Relaxed crystal structures

NaTi2TaC2O2 (R-3m), relaxed in r2SCAN:
{"group": "R-3m", "cell": {"a": 3.072, "c": 31.255}, "sites": [["Ta", "3a", 0, 0, 0], ["Na", "3b", 0, 0, 0.5], ["O", "6c", 0, 0, 0.1163], ["Ti", "6c", 0, 0, 0.254], ["C", "6c", 0, 0, 0.3758]]}

Ti3CN2 (I4/mmm), relaxed in r2SCAN:
{"group": "I4/mmm", "cell": {"a": 3.009, "c": 12.832}, "sites": [["C", "2a", 0, 0, 0], ["Ti", "2b", 0, 0, 0.5], ["Ti", "4e", 0, 0, 0.1641], ["N", "4e", 0, 0, 0.3321]]}

MgTi2CON (P4/nmm), relaxed in r2SCAN:
{"group": "P4/nmm", "origin": 2, "cell": {"a": 3.005, "c": 12.911}, "sites": [["Mg", "2c", 0.25, 0.25, 0.0813], ["N", "2c", 0.25, 0.25, 0.2484], ["Ti", "2c", 0.25, 0.25, 0.4182], ["C", "2c", 0.25, 0.25, 0.5862], ["Ti", "2c", 0.25, 0.25, 0.7434], ["O", "2c", 0.25, 0.25, 0.9191]]}

Sc2Ti3C2N3 (I4/mmm), relaxed in r2SCAN:
{"group": "I4/mmm", "cell": {"a": 3.087, "c": 21.986}, "sites": [["N", "2a", 0, 0, 0], ["Ti", "2b", 0, 0, 0.5], ["Ti", "4e", 0, 0, 0.0968], ["N", "4e", 0, 0, 0.1971], ["Sc", "4e", 0, 0, 0.3015], ["C", "4e", 0, 0, 0.4042]]}

Ti4TaC3N2 (I4/mmm), relaxed in r2SCAN:
{"group": "I4/mmm", "cell": {"a": 3.061, "c": 21.557}, "sites": [["C", "2a", 0, 0, 0], ["Ta", "2b", 0, 0, 0.5], ["Ti", "4e", 0, 0, 0.1028], ["N", "4e", 0, 0, 0.2013], ["Ti", "4e", 0, 0, 0.2999], ["C", "4e", 0, 0, 0.3973]]}

Ti2TaC2As2 (P-3m1), relaxed in r2SCAN:
{"group": "P-3m1", "cell": {"a": 3.227, "c": 10.598}, "sites": [["Ta", "1a", 0, 0, 0], ["C", "2d", "1/3", "2/3", 0.1219], ["Ti", "2d", "2/3", "1/3", 0.223], ["As", "2c", 0, 0, 0.3908]]}
